Relaxed structures from a DFT study of the etch step (*O)Si(CH3)3 + HCl(g) + H2O(g) → (*O)SiCl(CH3)2 + CH4(g) + H2O(g) (HCl replacing CH3, with H2O as the proton's relay) on α-cristobalite SiO2(101) with 2.4 OSiMe3 and 2.4 OH per nm²

They can include metastable forms and reference structures, such as a clean host or a free molecule. Learned potentials proposed many of the starting structures, and made any amorphous part.

A slab (C12ClH51O65Si36), relaxed in r2SCAN+rVV10 with the first 40 atoms held:
165
Lattice="12.8567 0 0 -2.0524 12.6918 0 0 0 27.5" pbc="T T F"
H 7.08 2.814 6
H 3.353 5.987 6
H -0.375 9.16 6
H 8.755 12.333 6
H 1.73 0.184 6.474
H 10.859 3.357 6.474
H 7.132 6.53 6.474
H 3.405 9.703 6.474
O 5.86 1.102 7.332
O 2.133 4.275 7.332
O 11.262 7.448 7.332
O 7.535 10.621 7.332
Si 6.589 2.542 7.355
Si 2.862 5.715 7.355
Si -0.866 8.888 7.355
Si 8.264 12.061 7.355
Si 2.254 0.295 7.843
O 9.267 0.518 7.773
Si 11.383 3.467 7.843
O 5.539 3.691 7.773
Si 7.656 6.64 7.843
O 1.812 6.864 7.773
Si 3.929 9.813 7.843
O 10.941 10.037 7.773
O 0 2.816 7.898
O 9.129 5.989 7.898
O 5.402 9.162 7.898
O 1.675 12.335 7.898
Si 5.232 0.017 8.345
O 2.383 1.84 8.29
Si 1.505 3.19 8.345
O 11.512 5.013 8.29
Si 10.634 6.363 8.345
O 7.785 8.186 8.29
Si 6.907 9.536 8.345
O 4.058 11.358 8.29
O 7.806 2.577 8.414
O 4.078 5.75 8.414
O 0.351 8.923 8.414
O 9.481 12.096 8.414
Si 9.104 1.72 8.836
Si 5.376 4.892 8.845
Si 1.649 8.071 8.834
O 10.407 2.675 8.868
O 6.683 5.842 8.867
O 2.958 9.016 8.865
Si 10.778 11.235 8.853
O -0.774 12.191 8.865
O 5.294 0.64 9.835
O 10.686 6.997 9.83
O 6.959 10.154 9.841
O 1.49 3.785 9.863
O 8.892 1.1 10.305
O 5.162 4.302 10.331
O 1.428 7.49 10.318
O 10.585 10.628 10.337
O 9.591 5.096 11.237
O 5.886 8.231 11.244
O 2.077 11.435 11.199
Si 4.823 0.2 11.314
Si 10.24 6.577 11.32
Si 6.511 9.72 11.33
O 0.431 1.922 11.372
Si 1.098 3.387 11.388
O 11.079 0.552 11.717
O 7.353 3.777 11.711
O 3.637 6.949 11.655
Si 9.585 1.141 11.758
Si 5.842 4.338 11.795
Si 2.151 7.56 11.754
O -0.115 10.073 11.785
Si -1.615 10.676 11.817
O 3.727 1.248 11.861
O 9.132 7.605 11.875
O 5.386 10.737 11.885
O 0.029 4.428 12.03
Si 8.852 4.054 12.224
O 6.071 0.211 12.336
O 9.667 2.669 12.297
O 2.407 3.448 12.335
O 11.508 6.621 12.316
Si 5.106 7.244 12.262
O 2.236 9.067 12.338
Si 1.382 10.442 12.277
Si 12.536 0.873 12.36
O 5.908 5.846 12.383
O 7.753 9.775 12.356
O -1.515 12.192 12.362
O 8.681 0.256 12.748
Si 3.632 2.525 12.847
O 4.992 3.401 12.788
O 1.28 6.657 12.757
O 10.335 9.782 12.81
Si 5.292 12.041 12.842
Si -0.077 5.799 12.877
Si 8.996 8.879 12.873
O 8.898 4.6 13.764
O 5.038 7.856 13.76
O 1.431 11.086 13.765
O 12.468 1.379 13.881
H 4.694 8.746 13.889
H 1.054 11.961 13.902
H 8.492 5.439 14.001
H 11.878 2.086 14.208
H 0.095 8.66 14.236
O 3.404 1.995 14.345
O 8.744 8.33 14.353
O 5.138 11.584 14.373
O -0.269 5.559 14.475
H 10.199 3.716 14.691
H 7.784 1.98 14.787
H 11.329 8.358 14.846
H 6.073 1.636 15.043
H 11.645 4.128 15.005
O 11.02 3.378 15.098
H 2.51 6.887 15.112
C -0.471 8.345 15.114
H 4.132 4.887 15.255
H 7.867 12.631 15.336
H 1.115 3.784 15.351
C 7.068 1.527 15.479
H 6.333 9.656 15.557
Si 0.101 6.68 15.698
H 5.412 3.807 15.804
H 7.419 5.852 15.834
Si 5.451 12.433 15.785
Si 3.241 2.643 15.874
Si 8.288 8.169 15.939
H -0.31 9.104 15.884
H 0.835 2.187 16.044
C 4.381 4.116 15.988
C 1.929 6.726 16.021
C 1.455 3.083 16.115
H 9.177 5.818 16.084
H 5.828 8.05 16.07
C 6.575 8.829 16.225
C 7.262 12.332 16.197
C 8.257 6.348 16.335
H 7.109 2.104 16.407
H 2.282 5.812 16.497
H 7.578 11.335 16.504
H 9.727 10.074 16.609
H 10.577 3.156 16.682
H 2.145 7.556 16.701
H 3.339 11.591 16.725
H 3.184 0.4 16.907
H 9.546 0.332 17.011
H 4.34 4.575 16.979
C 9.516 9.077 17.005
H 4.781 1.13 17.1
C 3.713 1.336 17.104
H 1.289 3.534 17.096
H 10.991 6.096 17.133
H 10.464 8.546 17.088
C 4.373 11.632 17.071
C -0.779 6.1 17.225
H 6.489 9.189 17.253
H 4.698 10.608 17.26
H 8.099 6.206 17.408
H -0.476 5.09 17.505
Cl 10.131 3.027 17.93
H 9.114 9.199 18.014
H 4.39 12.169 18.021
H 3.439 1.658 18.112
H -0.524 6.758 18.061

A slab (C12ClH51O65Si36), relaxed in r2SCAN+rVV10 with the first 40 atoms held:
165
Lattice="12.8567 0 0 -2.0524 12.6918 0 0 0 27.5" pbc="T T F"
H 7.08 2.814 6
H 3.353 5.987 6
H -0.375 9.16 6
H 8.755 12.333 6
H 1.73 0.184 6.474
H 10.859 3.357 6.474
H 7.132 6.53 6.474
H 3.405 9.703 6.474
O 5.86 1.102 7.332
O 2.133 4.275 7.332
O 11.262 7.448 7.332
O 7.535 10.621 7.332
Si 6.589 2.542 7.355
Si 2.862 5.715 7.355
Si -0.866 8.888 7.355
Si 8.264 12.061 7.355
Si 2.254 0.295 7.843
O 9.267 0.518 7.773
Si 11.383 3.467 7.843
O 5.539 3.691 7.773
Si 7.656 6.64 7.843
O 1.812 6.864 7.773
Si 3.929 9.813 7.843
O 10.941 10.037 7.773
O 0 2.816 7.898
O 9.129 5.989 7.898
O 5.402 9.162 7.898
O 1.675 12.335 7.898
Si 5.232 0.017 8.345
O 2.383 1.84 8.29
Si 1.505 3.19 8.345
O 11.512 5.013 8.29
Si 10.634 6.363 8.345
O 7.785 8.186 8.29
Si 6.907 9.536 8.345
O 4.058 11.358 8.29
O 7.806 2.577 8.414
O 4.078 5.75 8.414
O 0.351 8.923 8.414
O 9.481 12.096 8.414
Si 9.105 1.726 8.828
Si 1.649 8.067 8.836
O 10.412 2.672 8.865
Si 5.375 4.89 8.852
O 6.68 5.845 8.865
O 2.953 9.02 8.867
Si 10.776 11.235 8.853
O -0.772 12.186 8.866
O 5.311 0.628 9.837
O 1.545 3.81 9.842
O 10.687 7.007 9.826
O 6.898 10.128 9.864
O 8.881 1.126 10.3
O 5.179 4.288 10.338
O 1.428 7.461 10.31
O 10.56 10.655 10.345
O 0.442 1.908 11.248
O 9.481 5.133 11.161
O 2.051 11.465 11.235
Si 4.8 0.235 11.312
Si 1.083 3.391 11.332
Si 10.189 6.583 11.302
O 5.773 8.293 11.359
Si 6.46 9.751 11.38
O 11.065 0.587 11.694
Si 9.588 1.225 11.741
O 3.706 1.316 11.782
O 7.324 3.742 11.805
Si 5.825 4.347 11.821
O 3.585 6.91 11.75
Si 2.094 7.513 11.775
O 9.107 7.649 11.841
O -0.157 10.111 11.787
Si -1.662 10.701 11.833
O -0.038 4.416 11.883
O 5.394 10.824 11.973
Si 8.837 4.112 12.242
Si 12.536 0.92 12.281
O 9.708 2.749 12.265
O 11.431 6.574 12.33
O 2.175 9.042 12.315
Si 1.349 10.425 12.254
O 6.017 0.259 12.374
O 2.325 3.449 12.361
O 5.918 5.868 12.358
Si 5.051 7.237 12.359
O 7.729 9.797 12.378
O -1.566 12.218 12.396
O 8.663 0.378 12.741
Si 3.579 2.543 12.835
O 4.915 3.456 12.816
Si -0.154 5.718 12.841
O 1.18 6.63 12.754
O 10.308 9.8 12.83
Si 8.97 8.886 12.878
Si 5.287 12.164 12.87
O 8.954 4.733 13.733
O 12.476 1.561 13.768
O 1.429 11.003 13.783
H 12.178 2.47 13.877
H 8.453 5.525 13.949
O 5.01 7.746 13.883
H 1.145 11.903 13.979
H 4.407 8.441 14.213
O 3.34 1.903 14.28
O -0.32 5.268 14.374
O 8.736 8.321 14.355
O 5.177 11.88 14.467
H 8.396 2.34 14.666
H 0.288 8.35 14.654
H 2.713 10.109 14.7
H 10.33 0.406 14.915
H 6.67 2.07 14.905
H 11.429 8.113 14.995
H 4.167 10.49 15.013
O 3.53 9.75 15.097
H 6.351 9.738 15.197
C 7.659 1.91 15.344
H 6.783 6.07 15.282
H 2.401 6.256 15.371
C -0.421 7.96 15.389
H 8.025 11.44 15.453
Si 7.99 0.108 15.68
H 1.016 3.213 15.725
C 7.777 12.481 15.662
Si -0.035 6.173 15.759
Si 3.137 1.952 15.927
Si 8.082 8.102 15.867
H 8.332 5.602 16.032
C 7.523 6.334 16.044
H 0.712 1.515 16.066
H 4.214 4.176 16.1
C 6.617 9.224 16.12
H 2.431 12.567 16.102
C 1.758 6.04 16.229
C 1.363 2.357 16.308
H 7.704 2.485 16.273
H -0.313 8.566 16.292
H 0.707 12.21 16.258
H 5.745 8.653 16.445
C 3.541 0.235 16.525
H 10.261 0.04 16.635
H 5.338 2.901 16.562
C 4.298 3.224 16.63
H 2.019 5.053 16.61
H 10.668 5.458 16.741
H 3.105 9.53 16.679
H 6.832 9.975 16.882
H 7.016 6.235 17.009
H 1.995 6.772 17.006
H 9.769 9.523 16.982
C 11.714 5.434 17.056
H 10.231 7.824 17.104
C 9.385 8.51 17.129
H 11.983 4.388 17.228
C 5.153 12.3 17.29
H 1.239 2.595 17.367
H 4.944 11.233 17.372
H 6.265 0.138 17.453
H 3.641 0.195 17.612
H 4.075 3.413 17.683
Cl 2.713 9.382 17.945
H 11.796 5.962 18.009
H 8.947 8.463 18.129
H 5.819 12.565 18.115

A slab (C12ClH51O65Si36), relaxed in r2SCAN+rVV10 with the first 40 atoms held:
165
Lattice="12.8567 0 0 -2.0524 12.6918 0 0 0 27.5" pbc="T T F"
H 7.08 2.814 6
H 3.353 5.987 6
H -0.375 9.16 6
H 8.755 12.333 6
H 1.73 0.184 6.474
H 10.859 3.357 6.474
H 7.132 6.53 6.474
H 3.405 9.703 6.474
O 5.86 1.102 7.332
O 2.133 4.275 7.332
O 11.262 7.448 7.332
O 7.535 10.621 7.332
Si 6.589 2.542 7.355
Si 2.862 5.715 7.355
Si -0.866 8.888 7.355
Si 8.264 12.061 7.355
Si 2.254 0.295 7.843
O 9.267 0.518 7.773
Si 11.383 3.467 7.843
O 5.539 3.691 7.773
Si 7.656 6.64 7.843
O 1.812 6.864 7.773
Si 3.929 9.813 7.843
O 10.941 10.037 7.773
O 0 2.816 7.898
O 9.129 5.989 7.898
O 5.402 9.162 7.898
O 1.675 12.335 7.898
Si 5.232 0.017 8.345
O 2.383 1.84 8.29
Si 1.505 3.19 8.345
O 11.512 5.013 8.29
Si 10.634 6.363 8.345
O 7.785 8.186 8.29
Si 6.907 9.536 8.345
O 4.058 11.358 8.29
O 7.806 2.577 8.414
O 4.078 5.75 8.414
O 0.351 8.923 8.414
O 9.481 12.096 8.414
Si 9.102 1.721 8.836
Si 5.378 4.889 8.845
Si 1.65 8.069 8.842
Si 10.78 11.239 8.846
O 10.409 2.671 8.865
O 6.678 5.849 8.867
O 2.957 9.017 8.865
O -0.773 12.192 8.865
O 5.276 0.647 9.831
O 1.534 3.816 9.839
O 10.648 6.98 9.843
O 6.927 10.155 9.848
O 8.88 1.101 10.304
O 5.199 4.262 10.321
O 1.449 7.491 10.332
O 10.598 10.638 10.332
Si 4.903 0.185 11.331
O 0.52 1.875 11.258
Si 1.145 3.361 11.341
O 9.628 5.053 11.289
O 5.942 8.233 11.31
O 2.241 11.381 11.263
Si 10.274 6.528 11.352
Si 6.562 9.725 11.362
O 11.136 0.543 11.568
Si 9.646 1.14 11.722
O 7.402 3.722 11.739
O 3.672 6.967 11.668
O -0.037 10.133 11.699
Si 5.891 4.281 11.782
Si 2.16 7.519 11.78
Si -1.549 10.681 11.784
O 3.775 1.166 11.94
O 0.045 4.357 11.977
O 9.183 7.54 11.991
O 5.466 10.71 12.024
Si 12.572 0.871 12.24
O 6.211 0.267 12.267
O 9.752 2.647 12.287
O 2.446 3.407 12.291
Si 8.895 4.022 12.307
O 5.939 5.802 12.34
O 11.595 6.595 12.274
Si 5.149 7.201 12.263
O 7.873 9.784 12.302
Si 1.439 10.423 12.297
O 2.218 9.011 12.409
O -1.505 12.186 12.377
O 8.817 0.223 12.748
O 5.016 3.362 12.771
O 1.335 6.551 12.758
O 10.46 9.733 12.774
Si 3.653 2.494 12.858
Si -0.043 5.71 12.862
Si 9.092 8.889 12.871
Si 5.38 12.092 12.875
O 12.422 1.473 13.736
H 11.994 2.327 13.846
O 8.917 4.549 13.822
O 5.135 7.714 13.816
O 1.411 11.063 13.787
H 1.078 11.961 13.893
H 4.748 8.567 14.034
H 8.211 5.12 14.188
O 3.365 2.026 14.369
H 7.396 2.169 14.44
O -0.27 5.348 14.407
O 8.821 8.506 14.426
O 5.152 11.794 14.434
H 0.169 8.309 14.542
H 6.415 6.581 14.741
H 11.275 8.235 14.73
H 5.706 1.831 14.817
H 7.875 7.048 14.849
H 9.1 11.604 14.753
H 3.385 5.095 14.895
O 7.289 6.288 15.049
C 6.716 1.81 15.218
C -0.637 8.05 15.236
H 10.593 10.824 15.28
H 0.702 3.453 15.39
H 4.913 4.354 15.4
H 6.301 10.056 15.404
C 9.554 11.019 15.558
H 9.651 0.657 15.665
C 3.862 4.487 15.67
Si 7.241 0.117 15.77
Si 3.067 2.807 15.821
Si -0.419 6.28 15.786
Si 8.671 9.412 15.849
H 0.852 1.787 15.944
H 6.778 2.527 16.042
C 1.23 2.802 16.085
H 10.102 5.553 16.141
H -0.555 8.743 16.076
H 1.976 6.694 16.241
C 6.847 9.523 16.183
H 6.437 8.515 16.278
C 8.961 0.329 16.446
H 9.557 11.644 16.452
H 3.83 5.045 16.607
H 7.224 5.625 16.617
H 3.064 11.864 16.58
C 11.032 5.5 16.711
C 1.14 6.27 16.801
H 11.258 4.439 16.851
H 7.322 12.132 16.918
C 4.068 11.973 16.993
H 0.981 3.111 17.103
H 6.663 10.029 17.133
H 3.475 0.809 17.221
H 8.927 1.122 17.199
C 3.815 1.847 17.223
H 4.902 1.854 17.225
H 1.431 5.285 17.159
H 10.475 8.343 17.218
H 4.446 10.97 17.208
C 9.398 8.478 17.277
H 8.931 7.498 17.4
H 10.862 5.938 17.695
H 0.977 6.908 17.676
Cl 7.158 5.059 17.807
H 3.993 12.515 17.937
H 3.477 2.295 18.162
H 9.182 9.048 18.186

A slab (C12ClH51O65Si36), relaxed in r2SCAN+rVV10 with the first 40 atoms held:
165
Lattice="12.8567 0 0 -2.0524 12.6918 0 0 0 27.5" pbc="T T F"
H 7.08 2.814 6
H 3.353 5.987 6
H -0.375 9.16 6
H 8.755 12.333 6
H 1.73 0.184 6.474
H 10.859 3.357 6.474
H 7.132 6.53 6.474
H 3.405 9.703 6.474
O 5.86 1.102 7.332
O 2.133 4.275 7.332
O 11.262 7.448 7.332
O 7.535 10.621 7.332
Si 6.589 2.542 7.355
Si 2.862 5.715 7.355
Si -0.866 8.888 7.355
Si 8.264 12.061 7.355
Si 2.254 0.295 7.843
O 9.267 0.518 7.773
Si 11.383 3.467 7.843
O 5.539 3.691 7.773
Si 7.656 6.64 7.843
O 1.812 6.864 7.773
Si 3.929 9.813 7.843
O 10.941 10.037 7.773
O 0 2.816 7.898
O 9.129 5.989 7.898
O 5.402 9.162 7.898
O 1.675 12.335 7.898
Si 5.232 0.017 8.345
O 2.383 1.84 8.29
Si 1.505 3.19 8.345
O 11.512 5.013 8.29
Si 10.634 6.363 8.345
O 7.785 8.186 8.29
Si 6.907 9.536 8.345
O 4.058 11.358 8.29
O 7.806 2.577 8.414
O 4.078 5.75 8.414
O 0.351 8.923 8.414
O 9.481 12.096 8.414
Si 9.103 1.723 8.837
Si 1.645 8.069 8.837
O 10.411 2.67 8.865
Si 5.377 4.892 8.851
O 6.681 5.847 8.866
O 2.957 9.012 8.867
Si 10.779 11.236 8.852
O -0.773 12.191 8.865
O 5.274 0.636 9.835
O 1.529 3.806 9.846
O 10.715 6.998 9.82
O 6.923 10.125 9.864
O 8.873 1.138 10.317
O 5.191 4.313 10.348
O 1.392 7.49 10.319
O 10.59 10.639 10.34
O 9.591 5.077 11.199
Si 4.843 0.198 11.327
O 0.48 1.892 11.286
Si 1.111 3.377 11.348
Si 10.246 6.554 11.293
O 5.834 8.245 11.323
O 2.138 11.41 11.257
Si 6.502 9.719 11.375
O 11.086 0.597 11.646
O 3.588 6.913 11.629
Si 9.592 1.188 11.758
O 7.361 3.806 11.791
Si 5.843 4.342 11.828
Si 2.099 7.519 11.764
O 9.128 7.596 11.798
O -0.101 10.11 11.785
Si -1.613 10.675 11.821
O 3.726 1.222 11.885
O 0.005 4.395 11.945
O 5.417 10.752 11.983
O 6.12 0.261 12.306
Si 12.543 0.89 12.283
O 9.677 2.699 12.339
O 2.392 3.435 12.328
Si 8.875 4.1 12.278
O 11.5 6.601 12.303
Si 5.031 7.225 12.281
Si 1.397 10.424 12.31
O 5.858 5.851 12.435
O 2.209 9.02 12.371
O 7.768 9.738 12.377
O -1.56 12.189 12.394
O 8.731 0.276 12.757
O 4.97 3.393 12.791
O 1.245 6.603 12.771
Si 9.024 8.83 12.841
O 10.355 9.746 12.794
Si 3.614 2.513 12.853
Si -0.114 5.728 12.856
Si 5.319 12.103 12.88
O 12.447 1.493 13.785
O 8.959 4.736 13.767
O 4.839 7.848 13.784
H 4.325 8.665 13.818
O 1.437 11.036 13.81
H 12.024 2.347 13.912
H 8.614 5.623 13.914
H 1.11 11.929 13.958
O 8.844 8.189 14.299
O 3.352 1.995 14.351
O -0.344 5.344 14.398
O 5.122 11.777 14.436
H 7.473 2.201 14.576
H 0 8.407 14.585
H 11.128 8.16 14.847
H 5.799 1.757 14.907
H 6.096 9.464 15.046
H 3.685 4.983 15.132
H 6.626 6.279 15.193
C 6.806 1.761 15.324
C -0.746 8.043 15.298
H 9.844 0.284 15.357
H 0.83 3.545 15.408
H 7.437 10.493 15.492
H 5.118 4.09 15.639
H 2.05 6.654 15.644
Si 7.403 0.055 15.783
Si -0.341 6.293 15.772
H 4.723 7.694 15.799
Si 8.101 8.193 15.793
C 6.897 9.587 15.769
Si 3.116 2.673 15.86
C 4.069 4.28 15.876
H 0.804 1.896 16.029
C 7.32 6.515 16.006
C 1.291 2.868 16.127
H 8.061 5.713 16.055
C 9.204 0.256 16.243
H 6.82 2.427 16.191
H -0.696 8.697 16.171
H 10.332 5.43 16.534
C 1.387 6.376 16.469
O 4.275 7.975 16.612
H 3.516 7.385 16.699
H 9.321 1.217 16.752
H 6.458 9.744 16.754
H 3.352 11.754 16.835
H 4.032 4.766 16.854
H 1.743 5.449 16.911
C 11.345 5.452 16.94
H 6.76 6.485 16.944
H 7.523 12.172 16.912
H 3.327 0.505 17.02
H 9.82 9.498 16.99
H 1.089 3.244 17.134
H 11.664 4.416 17.078
C 9.327 8.535 17.144
C 4.38 11.943 17.146
H 4.83 1.418 17.162
C 3.746 1.505 17.155
H 1.414 7.164 17.227
H 10.094 7.771 17.247
H 4.82 10.982 17.419
H 11.313 5.927 17.922
H 5.129 8.03 17.998
H 4.355 12.562 18.046
H 3.433 1.857 18.141
H 8.773 8.587 18.085
Cl 5.792 8.106 19.153

A slab (C11ClH45O64Si36), relaxed in r2SCAN+rVV10 with the first 40 atoms held:
157
Lattice="12.8567 0 0 -2.0524 12.6918 0 0 0 27.5" pbc="T T F"
H 7.08 2.814 6
H 3.353 5.987 6
H -0.375 9.16 6
H 8.755 12.333 6
H 1.73 0.184 6.474
H 10.859 3.357 6.474
H 7.132 6.53 6.474
H 3.405 9.703 6.474
O 5.86 1.102 7.332
O 2.133 4.275 7.332
O 11.262 7.448 7.332
O 7.535 10.621 7.332
Si 6.589 2.542 7.355
Si 2.862 5.715 7.355
Si -0.866 8.888 7.355
Si 8.264 12.061 7.355
Si 2.254 0.295 7.843
O 9.267 0.518 7.773
Si 11.383 3.467 7.843
O 5.539 3.691 7.773
Si 7.656 6.64 7.843
O 1.812 6.864 7.773
Si 3.929 9.813 7.843
O 10.941 10.037 7.773
O 0 2.816 7.898
O 9.129 5.989 7.898
O 5.402 9.162 7.898
O 1.675 12.335 7.898
Si 5.232 0.017 8.345
O 2.383 1.84 8.29
Si 1.505 3.19 8.345
O 11.512 5.013 8.29
Si 10.634 6.363 8.345
O 7.785 8.186 8.29
Si 6.907 9.536 8.345
O 4.058 11.358 8.29
O 7.806 2.577 8.414
O 4.078 5.75 8.414
O 0.351 8.923 8.414
O 9.481 12.096 8.414
Si 9.103 1.724 8.828
Si 5.378 4.889 8.846
Si 1.649 8.067 8.843
O 10.409 2.673 8.866
O 6.679 5.849 8.867
O 2.956 9.017 8.865
Si 10.779 11.237 8.85
O -0.773 12.192 8.866
O 5.296 0.64 9.833
O 1.541 3.821 9.838
O 10.672 6.998 9.832
O 6.9 10.139 9.855
O 8.873 1.112 10.294
O 5.204 4.262 10.324
O 1.435 7.481 10.328
O 10.589 10.65 10.344
O 9.509 5.149 11.25
Si 4.835 0.236 11.324
O 0.437 1.939 11.259
Si 1.094 3.412 11.335
Si 10.214 6.599 11.327
O 2.123 11.454 11.268
O 5.808 8.314 11.382
Si 6.469 9.785 11.375
O 11.087 0.554 11.629
Si 9.612 1.198 11.72
O 3.612 6.928 11.711
O 3.718 1.285 11.831
O 7.362 3.725 11.819
Si 5.861 4.321 11.8
Si 2.123 7.545 11.788
O -0.102 10.129 11.783
Si -1.599 10.721 11.817
O -0.005 4.448 11.909
O 9.137 7.672 11.876
O 5.41 10.85 11.965
O 9.767 2.727 12.223
O 6.082 0.319 12.345
Si 12.535 0.915 12.256
O 2.355 3.458 12.341
Si 8.875 4.074 12.282
O 5.946 5.852 12.315
O 11.481 6.626 12.324
Si 5.079 7.219 12.319
O 7.762 9.85 12.343
Si 1.396 10.45 12.314
O 2.205 9.056 12.353
O -1.521 12.242 12.367
O 8.711 0.373 12.756
Si 3.598 2.547 12.833
O 4.942 3.449 12.799
O 1.233 6.647 12.784
Si 9.004 8.957 12.842
O 10.353 9.838 12.824
Si -0.115 5.76 12.851
Si 5.311 12.18 12.883
O 12.415 1.525 13.754
O 8.989 4.591 13.81
O 4.968 7.762 13.843
O 1.408 11.07 13.813
H 12.021 2.397 13.858
H 1.111 11.978 13.933
H 8.371 5.241 14.165
O 3.348 1.983 14.318
O -0.322 5.326 14.385
O 8.747 8.463 14.359
H 5.332 7.188 14.527
O 5.174 11.882 14.458
H 7.538 2.381 14.561
H -0.008 8.376 14.702
H 11.11 8.114 14.828
H 5.899 1.857 14.944
H 9.905 0.797 15.087
H 5.924 9.505 15.119
H 3.523 4.952 15.184
C 6.92 1.902 15.325
C -0.8 7.986 15.349
H 0.775 3.436 15.462
H 5.011 4.116 15.64
Si 7.587 0.209 15.731
Si 3.084 2.606 15.842
Si -0.416 6.219 15.791
Cl 7.2 6.325 15.802
Si 7.985 8.288 15.779
C 3.959 4.251 15.901
C 9.429 0.4 15.985
H 0.789 1.75 15.974
H 1.999 6.666 16.04
C 6.549 9.404 16.003
C 1.255 2.724 16.134
H 6.934 2.552 16.204
H -0.815 8.617 16.241
H 10.182 5.336 16.314
H 6.916 10.392 16.276
H 7.904 12.178 16.26
C 1.217 6.254 16.682
H 9.595 1.124 16.789
C 11.154 5.344 16.813
H 5.925 9.041 16.824
H 3.45 0.391 16.864
H 11.459 4.302 16.942
H 3.911 4.715 16.889
H 1.541 5.277 17.035
H 3.711 11.86 17.042
C 3.784 1.409 17.079
H 4.872 1.41 17.093
H 9.949 7.659 17.142
H 1.053 3.031 17.164
C 9.164 8.408 17.19
H 9.631 9.397 17.188
C 4.735 12.174 17.249
H 1.128 6.913 17.55
H 5.282 11.305 17.615
H 11.034 5.777 17.809
H 6.757 0.217 18.057
H 3.435 1.665 18.083
H 8.624 8.287 18.131

A slab (C11ClH45O64Si36), relaxed in r2SCAN+rVV10 with the first 40 atoms held:
157
Lattice="12.8567 0 0 -2.0524 12.6918 0 0 0 27.5" pbc="T T F"
H 7.08 2.814 6
H 3.353 5.987 6
H -0.375 9.16 6
H 8.755 12.333 6
H 1.73 0.184 6.474
H 10.859 3.357 6.474
H 7.132 6.53 6.474
H 3.405 9.703 6.474
O 5.86 1.102 7.332
O 2.133 4.275 7.332
O 11.262 7.448 7.332
O 7.535 10.621 7.332
Si 6.589 2.542 7.355
Si 2.862 5.715 7.355
Si -0.866 8.888 7.355
Si 8.264 12.061 7.355
Si 2.254 0.295 7.843
O 9.267 0.518 7.773
Si 11.383 3.467 7.843
O 5.539 3.691 7.773
Si 7.656 6.64 7.843
O 1.812 6.864 7.773
Si 3.929 9.813 7.843
O 10.941 10.037 7.773
O 0 2.816 7.898
O 9.129 5.989 7.898
O 5.402 9.162 7.898
O 1.675 12.335 7.898
Si 5.232 0.017 8.345
O 2.383 1.84 8.29
Si 1.505 3.19 8.345
O 11.512 5.013 8.29
Si 10.634 6.363 8.345
O 7.785 8.186 8.29
Si 6.907 9.536 8.345
O 4.058 11.358 8.29
O 7.806 2.577 8.414
O 4.078 5.75 8.414
O 0.351 8.923 8.414
O 9.481 12.096 8.414
Si 9.104 1.724 8.833
Si 5.376 4.89 8.846
Si 1.649 8.068 8.841
O 10.41 2.672 8.865
O 6.68 5.845 8.867
O 2.957 9.016 8.865
Si 10.779 11.235 8.853
O -0.774 12.19 8.865
O 5.286 0.635 9.835
O 1.528 3.807 9.846
O 10.682 7.001 9.828
O 6.913 10.146 9.852
O 8.882 1.13 10.31
O 5.177 4.279 10.326
O 1.439 7.48 10.326
O 10.589 10.639 10.343
O 9.601 5.069 11.204
O 2.15 11.403 11.247
Si 4.857 0.188 11.324
O 0.506 1.882 11.287
Si 10.254 6.544 11.314
O 5.874 8.241 11.312
Si 1.133 3.369 11.352
Si 6.508 9.725 11.361
O 11.107 0.586 11.63
Si 9.612 1.172 11.744
O 7.376 3.744 11.717
O 3.639 6.924 11.681
Si 5.865 4.307 11.788
Si 2.144 7.519 11.777
O -0.091 10.108 11.768
Si -1.601 10.673 11.819
O 3.74 1.211 11.88
O 9.145 7.565 11.897
O 0.026 4.371 11.976
O 5.419 10.734 12.001
Si 8.871 4.064 12.245
O 6.13 0.249 12.309
Si 12.559 0.885 12.279
O 9.704 2.683 12.326
O 2.424 3.43 12.318
O 11.533 6.584 12.292
Si 5.107 7.21 12.296
O 7.802 9.773 12.325
Si 1.405 10.421 12.303
O 5.93 5.819 12.363
O 2.211 9.022 12.374
O -1.548 12.182 12.402
O 8.747 0.258 12.736
Si 3.642 2.505 12.845
O 5.004 3.376 12.782
O 1.279 6.589 12.763
O 10.377 9.74 12.803
Si -0.079 5.723 12.862
Si 9.023 8.865 12.851
Si 5.332 12.094 12.882
O 8.888 4.695 13.742
O 12.45 1.494 13.777
O 5.049 7.729 13.826
O 1.425 11.052 13.797
H 12.056 2.364 13.889
H 8.36 5.486 13.884
H 1.106 11.951 13.922
H 4.844 8.643 14.041
O 3.382 1.984 14.342
O -0.301 5.371 14.414
O 8.752 8.353 14.355
O 5.157 11.802 14.45
H 7.611 2.258 14.538
H 0.044 8.443 14.523
H 11.185 8.188 14.831
H 5.965 1.806 14.973
H 9.958 0.548 15.123
H 3.743 4.958 15.186
H 6.678 6.224 15.232
C 6.997 1.813 15.326
C -0.679 8.088 15.264
H 0.872 3.532 15.429
Si 7.6 0.098 15.744
H 5.162 4.035 15.677
Si -0.25 6.349 15.768
H 2.184 6.779 15.769
Si 8.096 8.136 15.833
Si 3.152 2.636 15.859
C 4.114 4.231 15.913
C 9.441 0.186 16.013
H 0.826 1.878 16.037
H 8.181 5.652 16.006
C 7.413 6.428 16.014
Cl 6.492 9.419 16.043
C 1.328 2.842 16.14
H -0.612 8.768 16.117
H 7.059 2.477 16.193
H 7.817 11.913 16.286
C 1.458 6.41 16.497
H 10.398 5.547 16.551
H 9.652 0.889 16.825
H 3.366 0.428 16.946
H 4.074 4.704 16.897
H 1.805 5.446 16.864
C 11.411 5.562 16.958
H 6.885 6.361 16.968
H 9.65 9.639 16.996
H 3.668 11.786 17.001
H 4.876 1.33 17.08
C 3.792 1.421 17.108
H 1.137 3.216 17.15
H 11.706 4.524 17.129
H 10.169 7.957 17.15
C 9.302 8.615 17.147
C 4.687 12.092 17.24
H 1.458 7.109 17.338
H 5.216 11.225 17.635
H 11.389 6.067 17.926
H 6.688 0.146 18.037
H 3.51 1.739 18.115
H 8.823 8.558 18.126
